Relaxed point defects in Ag2Ga2Te3S (C2)

Each is one defect in a periodic cell, named by the atoms that it adds and removes. Nearby atoms may have rearranged, and its site needn't be the most stable one. Unless it was free, the lattice is the bulk crystal's, which may come from another functional.

Sn in place of one Te atom (Ag12Ga12S6SnTe17, charge -2), relaxed in r2SCAN+rVV10:
48
Lattice="-3.7427 9.3926 -5.4433 3.7427 9.3926 5.4433 5.4723 0 -10.8939" pbc="T T T"
Te 2.951 7.611 -12.318
Te 2.985 13.821 -12.271
Ag 0.872 9.344 -11.816
Ag 3.581 6.258 -9.933
Ag 3.625 12.483 -9.928
Te 1.501 10.768 -9.484
Ga 5.876 3.02 -8.961
Ga 5.97 9.116 -8.77
Ga 6.037 15.416 -8.847
S 4.169 14.208 -8.176
S 4.102 1.672 -8.133
S 4.061 7.944 -8.143
Ga 2.245 2.886 -7.553
Ga 2.252 15.359 -7.551
Ga 2.214 9.183 -7.522
Te 0.247 7.596 -6.867
Te 6.777 10.732 -6.911
Te 0.213 13.897 -6.851
Ag 4.687 6.21 -6.414
Ag -1.79 9.404 -6.392
Ag 4.721 12.474 -6.418
Te 2.732 4.398 -5.451
Te 2.732 10.728 -5.453
Te 2.736 16.874 -5.449
Ag 0.776 6.211 -4.483
Ag 7.263 9.403 -4.508
Ag 0.744 12.475 -4.483
Te 5.223 7.598 -4.034
Te -1.31 10.731 -3.987
Te 5.254 13.893 -4.048
Ga 3.254 9.185 -3.385
Ga 3.222 2.889 -3.348
Ga 3.218 15.357 -3.349
S 1.367 1.672 -2.766
S 1.408 7.945 -2.757
S 1.3 14.208 -2.725
Ga -0.501 9.117 -2.128
Ga -0.566 15.416 -2.051
Ga -0.407 3.02 -1.936
Te 3.965 10.766 -1.418
Ag 1.887 6.264 -0.963
Ag 1.845 12.484 -0.973
Sn -0.001 4.658 -0.002
Te 0 10.589 -0.002
Te 0.001 16.958 -0.002
Ag 4.599 9.346 0.915
Te 2.52 7.614 1.421
Te 2.482 13.818 1.373

Sn in place of one Te atom (Ag12Ga12S6SnTe17), relaxed in r2SCAN+rVV10:
48
Lattice="-3.7427 9.3926 -5.4433 3.7427 9.3926 5.4433 5.4723 0 -10.8939" pbc="T T T"
Te 2.968 7.615 -12.326
Te 3.055 13.812 -12.276
Ag 0.916 9.36 -11.772
Ag 3.64 6.359 -9.941
Ag 3.612 12.5 -9.887
Te 1.504 10.776 -9.451
Ga 5.901 2.947 -8.869
Ga 5.989 9.17 -8.784
Ga 5.947 15.396 -8.818
S 4.117 1.619 -8.134
S 4.111 7.974 -8.103
S 4.037 14.236 -8.119
Ga 2.28 2.855 -7.533
Ga 2.218 9.181 -7.508
Ga 2.131 15.428 -7.512
Te 6.76 10.746 -6.861
Te 0.271 7.587 -6.839
Te 0.063 13.873 -6.821
Ag 4.714 6.154 -6.435
Ag -1.804 9.35 -6.396
Ag 4.672 12.486 -6.425
Te 2.734 16.928 -5.451
Te 2.734 4.389 -5.449
Te 2.734 10.715 -5.45
Ag 0.753 6.155 -4.465
Ag 7.276 9.351 -4.504
Ag 0.795 12.487 -4.477
Te 5.198 7.59 -4.062
Te 5.405 13.873 -4.081
Te -1.291 10.745 -4.039
Ga 3.187 2.855 -3.366
Ga 3.25 9.182 -3.392
Ga 3.336 15.428 -3.39
S 1.352 1.618 -2.765
S 1.359 7.974 -2.796
S 1.432 14.235 -2.78
Ga -0.52 9.17 -2.115
Ga -0.478 15.394 -2.081
Ga -0.433 2.947 -2.031
Te 3.963 10.777 -1.447
Ag 1.829 6.36 -0.956
Ag 1.855 12.5 -1.012
Sn -0.001 4.569 -0.002
Te -0.002 10.641 -0.002
Te -0.001 16.92 -0.004
Ag 4.554 9.36 0.871
Te 2.503 7.615 1.429
Te 2.413 13.813 1.375

Sn in place of one Te atom (Ag12Ga12S6SnTe17, charge +2), relaxed in r2SCAN+rVV10:
48
Lattice="-3.7427 9.3926 -5.4433 3.7427 9.3926 5.4433 5.4723 0 -10.8939" pbc="T T T"
Te 3.013 7.73 -12.389
Te 3.015 13.776 -12.416
Ag 0.926 9.427 -11.83
Te 5.397 10.657 -10.98
Te 5.263 4.53 -10.948
Ag 3.402 6.433 -9.952
Ag 3.572 12.556 -9.953
Te 1.492 10.782 -9.45
Ga 5.989 2.899 -9.058
Ga 5.932 9.198 -8.861
Ga 5.98 15.465 -8.801
S 4.158 1.696 -8.207
S 4.106 14.237 -8.154
S 4.097 7.961 -8.111
Ga 2.276 2.901 -7.564
Ga 2.196 9.163 -7.524
Ga 2.266 15.473 -7.47
Te 6.643 10.748 -6.869
Te 0.222 7.603 -6.753
Te 0.22 13.915 -6.838
Ag -1.869 9.335 -6.69
Ag 4.72 6.173 -6.428
Ag 4.586 12.499 -6.364
Te 2.768 4.431 -5.475
Te 2.698 10.631 -5.356
Te 2.776 16.978 -5.38
Ag 0.941 12.545 -4.57
Ag 7.26 9.403 -4.485
Ag 0.869 6.181 -4.413
Sn -1.14 10.636 -4.324
Te 5.282 7.564 -4.048
Te 5.212 13.916 -4.031
Ga 3.249 2.948 -3.359
Ga 3.333 9.1 -3.262
Ga 3.193 15.408 -3.313
S 1.306 1.825 -2.7
S 1.308 14.181 -2.702
S 1.508 7.84 -2.65
Ga -0.356 9.138 -2.273
Ga -0.652 2.985 -2.114
Ga -0.562 15.467 -2.109
Te 4.038 10.749 -1.353
Ag 1.886 12.415 -0.959
Ag 1.85 6.15 -0.816
Te 0 17.009 0.001
Ag 4.625 9.399 1.067
Te 2.456 13.907 1.329
Te 2.498 7.68 1.396

Sn in place of one Te atom (Ag12Ga12S6SnTe17, charge +4), loosely relaxed in r2SCAN+rVV10:
48
Lattice="-3.7427 9.3926 -5.4433 3.7427 9.3926 5.4433 5.4723 0 -10.8939" pbc="T T T"
Ga 2.278 11.536 -13.392
Te 3.021 7.617 -12.334
Te 3.032 13.796 -12.2
Ag 0.994 9.447 -12.009
Te 5.454 16.896 -10.888
Ag 3.163 6.491 -9.843
Ag 3.589 12.376 -9.639
Te 1.448 10.722 -9.547
Sn 5.659 5.353 -9.394
Ga 5.908 9.317 -8.853
Ga 5.923 15.387 -8.786
S 3.872 1.651 -8.349
S 4.034 14.271 -8.15
S 4.088 8.052 -8.148
Ga 2.1 15.437 -7.556
Ga 2.094 2.894 -7.478
Ga 2.109 9.211 -7.517
Te 0.208 7.605 -6.88
Te 6.753 10.789 -6.869
Te 0.174 13.78 -6.811
Ag 4.732 6.2 -6.611
Ag 4.63 12.493 -6.522
Ag -1.892 9.3 -6.418
Te 2.801 4.42 -5.512
Te 2.712 10.751 -5.504
Te 2.759 17.006 -5.548
Ag 0.977 6.251 -4.596
Ag 7.21 9.216 -4.594
Ag 0.783 12.423 -4.42
Te 5.119 7.536 -4.136
Te -1.338 10.737 -4.079
Te 5.226 13.802 -4.1
Ga 3.248 9.205 -3.473
Ga 3.31 15.484 -3.469
Ga 3.238 2.913 -3.427
S 1.394 1.616 -2.763
S 1.381 7.982 -2.841
S 1.44 14.223 -2.833
Ga -0.452 9.156 -2.168
Ga -0.335 15.384 -2.062
Te 3.871 10.716 -1.434
Ag 2.264 6.47 -1.156
Ag 1.911 12.583 -0.992
Te -0.029 10.736 -0.09
Ag 4.58 9.329 0.862
Te 2.549 14.014 1.319
Te 2.352 7.526 1.428
Ga 3.127 11.984 2.723

Sn in place of one Te atom (Ag12Ga12S6SnTe17, charge -1, atomic moments summing to 0.6 μB), relaxed in r2SCAN+rVV10:
48
Lattice="-3.7427 9.3926 -5.4433 3.7427 9.3926 5.4433 5.4723 0 -10.8939" pbc="T T T"
Te 2.959 7.612 -12.326
Te 3.019 13.813 -12.271
Ag 0.89 9.338 -11.782
Sn 5.471 4.595 -10.891
Ag 3.594 6.306 -9.941
Ag 3.622 12.487 -9.907
Te 1.509 10.764 -9.468
Ga 5.881 2.969 -8.905
Ga 5.979 9.14 -8.771
Ga 5.99 15.398 -8.828
S 4.101 1.64 -8.116
S 4.087 7.952 -8.123
S 4.106 14.212 -8.138
Ga 2.248 2.864 -7.535
Ga 2.213 9.169 -7.518
Ga 2.2 15.391 -7.531
Te 0.246 7.589 -6.852
Te 6.77 10.732 -6.88
Te 0.162 13.882 -6.842
Ag 4.698 6.18 -6.419
Ag -1.805 9.379 -6.396
Ag 4.694 12.464 -6.411
Te 2.733 4.39 -5.449
Te 2.729 10.7 -5.446
Te 2.731 16.892 -5.445
Ag 0.768 6.18 -4.48
Ag 7.286 9.379 -4.497
Ag 0.767 12.471 -4.486
Te 5.304 13.876 -4.052
Te 5.225 7.594 -4.047
Te -1.302 10.733 -4.012
Ga 3.22 2.871 -3.359
Ga 3.254 9.167 -3.378
Ga 3.268 15.385 -3.364
S 1.371 1.646 -2.77
S 1.38 7.951 -2.773
S 1.363 14.209 -2.753
Ga -0.51 9.141 -2.122
Ga -0.52 15.398 -2.065
Ga -0.416 2.969 -1.984
Te 3.958 10.76 -1.425
Ag 1.852 12.488 -0.985
Ag 1.87 6.31 -0.946
Te 0.001 10.607 0
Te 0.002 16.931 -0.001
Ag 4.579 9.35 0.899
Te 2.513 7.615 1.435
Te 2.45 13.81 1.38

Sn in place of one Te atom (Ag12Ga12S6SnTe17, charge +1, atomic moments summing to 0.7 μB), relaxed in r2SCAN+rVV10:
48
Lattice="-3.7427 9.3926 -5.4433 3.7427 9.3926 5.4433 5.4723 0 -10.8939" pbc="T T T"
Te 3.029 7.543 -12.315
Te 3.07 13.838 -12.202
Ag 0.971 9.326 -11.808
Te 5.47 16.945 -10.895
Ag 3.622 6.341 -9.892
Ag 3.6 12.467 -9.837
Te 1.491 10.753 -9.467
Ga 5.941 2.99 -8.758
Ga 5.992 9.193 -8.792
Ga 5.92 15.38 -8.835
S 4.139 1.639 -8.132
S 4.128 7.983 -8.092
S 4.024 14.238 -8.107
Ga 2.279 2.853 -7.516
Ga 2.217 9.183 -7.505
Ga 2.126 15.449 -7.509
Te 0.266 7.598 -6.833
Te 6.783 10.767 -6.849
Te 0.08 13.855 -6.824
Ag 4.707 6.161 -6.425
Ag -1.804 9.363 -6.415
Ag 4.669 12.477 -6.428
Te 2.732 10.723 -5.451
Te 2.735 16.964 -5.45
Te 2.734 4.402 -5.45
Ag 0.763 6.161 -4.474
Ag 7.271 9.363 -4.486
Ag 0.797 12.479 -4.473
Te 5.202 7.599 -4.066
Te -1.313 10.766 -4.05
Te 5.389 13.854 -4.076
Ga 3.189 2.854 -3.383
Ga 3.251 9.184 -3.396
Ga 3.342 15.448 -3.39
S 1.329 1.639 -2.769
S 1.341 7.984 -2.808
S 1.444 14.239 -2.792
Ga -0.472 2.991 -2.143
Ga -0.523 9.192 -2.107
Ga -0.451 15.381 -2.063
Te 3.978 10.752 -1.433
Ag 1.87 12.468 -1.062
Ag 1.847 6.342 -1.007
Sn -0.001 4.529 -0.003
Te -0.001 10.66 -0.003
Ag 4.499 9.324 0.908
Te 2.4 13.839 1.301
Te 2.439 7.542 1.416

Sn in place of one Te atom (Ag12Ga12S6SnTe17, charge +3, atomic moments summing to 0.6 μB), loosely relaxed in r2SCAN+rVV10:
48
Lattice="-3.7427 9.3926 -5.4433 3.7427 9.3926 5.4433 5.4723 0 -10.8939" pbc="T T T"
Ga 2.313 11.473 -13.271
Te 2.885 13.917 -12.408
Te 3.034 7.564 -12.236
Ag 1.028 9.422 -11.981
Te 5.494 16.919 -10.854
Sn 6.023 5.018 -9.921
Ag 3.553 12.506 -9.866
Ag 3.569 6.238 -9.797
Te 1.443 10.793 -9.564
Ga 5.863 9.281 -8.829
Ga 5.911 15.417 -8.737
S 3.893 1.64 -8.342
S 4.032 8.087 -8.155
S 4.018 14.247 -8.186
Ga 2.091 2.861 -7.517
Ga 2.162 9.286 -7.549
Ga 2.128 15.454 -7.548
Te 0.239 7.681 -6.904
Te 6.715 10.804 -6.858
Te 0.202 13.786 -6.823
Ag 4.497 6.244 -6.505
Ag 4.593 12.528 -6.473
Ag -1.865 9.35 -6.382
Te 2.686 4.401 -5.508
Te 2.676 10.771 -5.457
Te 2.791 17.007 -5.536
Ag 0.884 6.3 -4.617
Ag 7.223 9.216 -4.596
Ag 0.77 12.481 -4.37
Te 5.12 7.558 -4.11
Te 5.275 13.85 -4.086
Te -1.303 10.731 -4.019
Ga 3.203 2.927 -3.435
Ga 3.227 9.194 -3.443
Ga 3.346 15.501 -3.443
S 1.375 1.61 -2.769
S 1.375 7.945 -2.799
S 1.442 14.282 -2.802
Ga -0.473 9.113 -2.127
Ga -0.374 15.405 -2.023
Te 3.856 10.721 -1.426
Ag 2.202 6.405 -1.09
Ag 1.877 12.578 -1.012
Te -0.043 10.73 -0.075
Ag 4.553 9.289 0.855
Te 2.5 14.007 1.323
Te 2.351 7.565 1.468
Ga 3.107 11.987 2.743
